Relaxed crystal structures

GaSe2 (P-1), relaxed in r2SCAN+rVV10:
{"group": "P-1", "cell": {"a": 3.851, "b": 5.271, "c": 7.83, "alpha": 100.43, "beta": 96.9, "gamma": 96.34}, "sites": [["Ga", "2i", 0.2134, 0.5027, 0.3329], ["Se", "2i", 0.1622, 0.6969, 0.0879], ["Se", "2i", 0.3184, 0.779, 0.6308]]}

GaSe2 (P21/c), relaxed in r2SCAN+rVV10:
{"group": "P2_1/c", "cell": {"a": 7.315, "b": 5.623, "c": 16.009, "beta": 91.3}, "sites": [["Ga", "4e", 0.11, 0.9659, 0.3191], ["Ga", "4e", 0.6412, 0.9401, 0.3058], ["Se", "4e", 0.8676, 0.2529, 0.3118], ["Se", "4e", 0.3835, 0.2136, 0.3273], ["Se", "4e", 0.0398, 0.7269, 0.4352], ["Se", "4e", 0.7132, 0.7495, 0.4351]]}

AlS (R3m), relaxed in r2SCAN+rVV10:
{"group": "R3m", "cell": {"a": 3.563, "c": 23.818}, "sites": [["Al", "3a", 0, 0, 0], ["Al", "3a", 0, 0, 0.1088], ["S", "3a", 0, 0, 0.2893], ["S", "3a", 0, 0, 0.4861]]}

Sn2Te3 (R-3m), relaxed in optB86b-vdW:
{"group": "R-3m", "cell": {"a": 4.3, "c": 29.545}, "sites": [["Sn", "6c", 0, 0, 0.3995], ["Te", "3a", 0, 0, 0], ["Te", "6c", 0, 0, 0.2101]]}
